Relaxed point defects in Na2SnSe3 (Cc)

Each is one defect in a periodic cell, named by the atoms that it adds and removes. Nearby atoms may have rearranged, and its site needn't be the most stable one. Unless it was free, the lattice is the bulk crystal's, which may come from another functional.

One Se vacancy (Na24Se35Sn12), relaxed in r2SCAN+rVV10:
71
Lattice="-2.7789 11.359 -6.6747 0 -22.7181 0 -19.8641 22.7181 -13.472" pbc="T T T"
Se -20.252 15.821 -17.083
Se -20.316 23.489 -17.066
Se -20.219 8.498 -17.007
Sn -20.729 10.995 -16.767
Sn -20.381 18.298 -16.763
Sn -20.328 25.96 -16.774
Se -17.06 6.837 -14.603
Se -16.992 14.329 -14.593
Se -17.325 22.15 -14.265
Se -20.13 3.479 -14.163
Na -19.926 23.243 -14.203
Na -19.725 7.971 -14.138
Na -19.638 15.456 -14.131
Se -15.157 3.08 -13.697
Se -15.264 18.197 -13.687
Se -15.274 10.605 -13.578
Sn -15.366 8.133 -13.371
Sn -15.359 15.726 -13.384
Sn -15.432 0.647 -13.218
Na -17.566 4.467 -13.224
Na -17.734 11.966 -13.18
Na -17.671 19.58 -13.097
Se -12.049 -2.881 -11.171
Se -11.965 4.633 -11.236
Se -12.257 12.01 -11.084
Na -14.775 -4.019 -10.765
Na -14.652 3.498 -10.773
Se -15.226 7.802 -10.781
Se -15.215 15.55 -10.785
Se -15.396 0.531 -10.66
Na -14.86 10.857 -10.562
Se -10.466 0.735 -10.254
Se -10.203 8.33 -10.319
Se -10.328 15.906 -10.324
Sn -10.438 -4.345 -10.007
Sn -10.376 3.208 -10.004
Sn -10.465 10.776 -9.935
Na -12.631 6.971 -9.811
Na -12.721 14.479 -9.802
Na -12.928 -0.567 -9.69
Se -7.053 -8.513 -7.841
Se -7.128 -0.645 -7.816
Se -7.121 6.787 -7.804
Na -9.666 -7.23 -7.411
Se -10.243 -4.156 -7.412
Se -10.217 3.471 -7.413
Na -9.819 0.409 -7.304
Na -9.762 7.882 -7.345
Se -10.416 10.875 -7.327
Se -5.26 3.035 -6.972
Se -5.363 -4.613 -6.902
Se -5.337 10.572 -6.841
Sn -5.437 -7.083 -6.639
Sn -5.392 8.076 -6.62
Na -7.721 -3.082 -6.453
Sn -5.373 0.577 -6.539
Na -7.864 -10.848 -6.381
Na -7.67 4.38 -6.449
Se -2.144 4.613 -4.47
Se -2.15 -2.976 -4.439
Se -5.181 -7.405 -4.054
Se -5.25 -14.907 -4.029
Na -4.735 -4.267 -4.007
Na -4.792 3.53 -4.007
Na -5.146 -11.928 -3.92
Se -5.405 0.506 -3.926
Na -2.665 -8.538 -3.096
Na -2.641 -15.729 -3.032
Na -2.885 -0.603 -3.008
Se -0.296 -4.21 -0.695
Se -0.364 -11.789 -0.591
